Relaxed structures: Fm-3m Ba2MgWO6(110) on Pm-3m BaSnO3(110)

1 cell of Ba2MgWO6(110) on 2 of BaSnO3(110), with [1-10] along [1-10]; the film is strained by +2.1% and +2.1% in the plane and −1.0% along its normal. The learned potential PET-MAD placed the film on the substrate, for up to three pairs of terminations. DFT then relaxed up to 6 Å on each side of the interface, with the rest of the substrate held and the rest of the film rigid, and the same atoms of each slab alone.

The interface (28 Ba, 7 Mg, 84 O, 14 Sn and 7 W atoms), relaxed in r2SCAN+rVV10:
140
Lattice="0 5.8312 0 -8.2465 0 0 0 0 53.76" pbc="T T F"
O -6.184 4.471 6.643
O -2.061 4.471 6.643
Ba -8.245 5.684 7.652
Ba -4.122 5.684 7.652
O -8.245 2.621 7.795
O -4.122 2.621 7.795
Sn -6.183 2.974 7.892
Sn -2.06 2.974 7.892
O -6.185 1.304 9.091
O -2.061 1.304 9.091
O -6.188 4.23 9.463
O -2.065 4.23 9.463
O -4.124 0.017 10.722
O -0.001 0.017 10.722
Sn -6.185 5.826 10.726
Sn -2.062 5.826 10.726
Ba -4.126 2.889 10.773
Ba -0.003 2.889 10.773
O -6.185 1.458 12.195
O -2.062 1.458 12.195
O -6.185 4.373 12.195
O -2.062 4.373 12.195
Ba -4.123 0 13.653
Ba 0 0 13.653
Sn -6.185 2.916 13.653
O -4.123 2.916 13.653
Sn -2.062 2.916 13.653
O 0 2.916 13.653
O -6.185 1.458 15.111
O -2.062 1.458 15.111
O -6.185 4.373 15.111
O -2.062 4.373 15.111
Sn -6.185 0 16.569
O -4.123 0 16.569
Sn -2.062 0 16.569
O 0 0 16.569
Ba -4.123 2.916 16.569
Ba 0 2.916 16.569
O -6.185 1.458 18.026
O -2.062 1.458 18.026
O -6.185 4.373 18.026
O -2.062 4.373 18.026
Ba -4.123 0 19.484
Ba 0 0 19.484
Sn -6.185 2.916 19.484
O -4.123 2.916 19.484
Sn -2.062 2.916 19.484
O 0 2.916 19.484
O -6.185 1.458 20.942
O -2.062 1.458 20.942
O -6.185 4.373 20.942
O -2.062 4.373 20.942
Sn -2.081 0.017 22.395
O -0.003 0.076 22.41
Ba -8.225 2.905 22.363
Ba -4.138 2.907 22.407
Sn -6.175 5.809 22.41
O -4.124 5.802 22.369
O -6.213 4.218 23.686
O -1.972 4.356 23.769
O -6.086 1.317 24.029
O -2.215 1.379 23.979
O -0.035 2.53 25.248
Sn -2.034 3 25.238
Ba -0.052 5.764 25.235
Sn -6.178 2.896 25.338
O -4.075 3.005 25.271
Ba -4.256 5.771 25.495
O -6.583 4.487 26.349
O -1.827 4.226 26.793
O -5.694 1.896 27.216
O -5.031 5.258 27.933
Ba -7.381 3.856 28.675
W -5.427 0.925 28.833
O -7.428 0.832 28.886
O -3.361 1.147 28.892
Ba -3.291 3.802 28.908
Mg -1.289 0.937 29.183
O -5.43 2.468 30.076
O -1.2 2.504 30.349
O -1.295 5.196 30.312
O -5.434 5.585 30.389
Ba -7.415 0.982 31.709
Ba -3.38 0.978 31.713
O -7.571 3.903 31.74
Mg -5.409 3.919 31.665
O -3.193 3.858 31.722
W -1.245 3.878 31.735
O -1.269 5.279 33.046
O -1.259 2.507 33.071
O -5.383 2.349 33.183
O -5.394 5.427 33.181
O -7.326 0.958 34.543
W -5.387 0.972 34.542
O -3.447 0.983 34.541
Mg -1.265 0.972 34.543
Ba -7.444 3.887 34.543
Ba -3.332 3.888 34.543
O -5.377 2.345 35.904
O -5.396 5.427 35.903
O -1.27 2.511 36.009
O -1.26 5.265 36.011
Ba -7.455 0.973 37.371
Ba -3.32 0.971 37.37
O -7.571 3.898 37.368
Mg -5.388 3.888 37.37
O -3.203 3.874 37.37
W -1.264 3.887 37.37
O -1.273 2.512 38.731
O -1.254 5.261 38.732
O -5.383 2.349 38.839
O -5.394 5.427 38.836
O -7.326 0.958 40.198
W -5.387 0.972 40.197
O -3.447 0.983 40.196
Mg -1.265 0.972 40.198
Ba -7.444 3.887 40.198
Ba -3.332 3.888 40.199
O -5.377 2.345 41.559
O -5.396 5.427 41.559
O -1.27 2.511 41.664
O -1.26 5.265 41.666
Ba -7.357 0.972 43.05
Ba -3.417 0.972 43.05
O -7.578 3.88 43.013
Mg -5.387 3.887 43.026
O -3.195 3.891 43.014
W -1.264 3.888 43.002
O -1.268 2.564 44.436
O -1.26 5.208 44.437
O -5.387 2.365 44.458
O -5.388 5.409 44.454
Mg -1.264 0.971 45.523
O -7.404 0.971 45.836
O -3.368 0.966 45.832
Ba -7.226 3.888 45.83
Ba -3.547 3.884 45.831
W -5.387 0.97 45.998
O -5.386 2.382 47.102
O -5.388 5.384 47.098

The strained slab of Fm-3m Ba2MgWO6(110) alone (14 Ba, 7 Mg, 42 O and 7 W atoms), relaxed in r2SCAN+rVV10:
70
Lattice="0 5.8312 0 -8.2465 0 0 0 0 33.6" pbc="T T F"
O -5.403 2.378 7.059
O -5.403 5.386 7.06
W -5.402 0.967 8.159
O -7.42 0.967 8.331
O -3.386 0.966 8.331
Ba -7.256 3.883 8.346
Ba -3.55 3.883 8.346
Mg -1.279 0.967 8.634
O -5.403 2.364 9.713
O -1.281 2.562 9.711
O -1.279 5.202 9.711
O -5.403 5.4 9.712
Ba -7.369 0.967 11.11
Ba -3.437 0.967 11.11
O -7.593 3.883 11.146
Mg -5.403 3.883 11.138
O -3.213 3.883 11.147
W -1.28 3.882 11.152
O -1.278 2.496 12.465
O -1.281 5.269 12.465
O -5.399 2.345 12.618
O -5.409 5.423 12.616
O -7.341 0.955 13.977
W -5.403 0.968 13.977
O -3.463 0.979 13.975
Mg -1.28 0.968 13.977
Ba -7.459 3.883 13.977
Ba -3.348 3.885 13.978
O -5.393 2.342 15.339
O -5.412 5.424 15.338
O -1.286 2.508 15.443
O -1.275 5.261 15.446
Ba -7.471 0.969 16.806
Ba -3.336 0.968 16.805
O -7.586 3.895 16.803
Mg -5.403 3.884 16.805
O -3.218 3.87 16.805
W -1.28 3.883 16.804
O -1.289 2.508 18.166
O -1.27 5.257 18.166
O -5.399 2.345 18.273
O -5.409 5.423 18.271
O -7.341 0.955 19.633
W -5.403 0.968 19.632
O -3.463 0.979 19.631
Mg -1.28 0.968 19.633
Ba -7.459 3.883 19.633
Ba -3.348 3.885 19.633
O -5.393 2.342 20.994
O -5.412 5.424 20.993
O -1.286 2.508 21.099
O -1.275 5.261 21.101
O -7.593 3.877 22.447
O -3.211 3.888 22.448
W -1.279 3.884 22.436
Ba -7.372 0.968 22.485
Ba -3.433 0.969 22.484
Mg -5.403 3.884 22.461
O -5.403 2.361 23.892
O -1.283 2.56 23.87
O -1.276 5.204 23.872
O -5.404 5.405 23.888
Mg -1.279 0.967 24.957
O -7.419 0.968 25.27
O -3.383 0.963 25.266
Ba -7.241 3.884 25.264
Ba -3.562 3.881 25.266
W -5.402 0.966 25.433
O -5.402 2.378 26.537
O -5.403 5.38 26.532
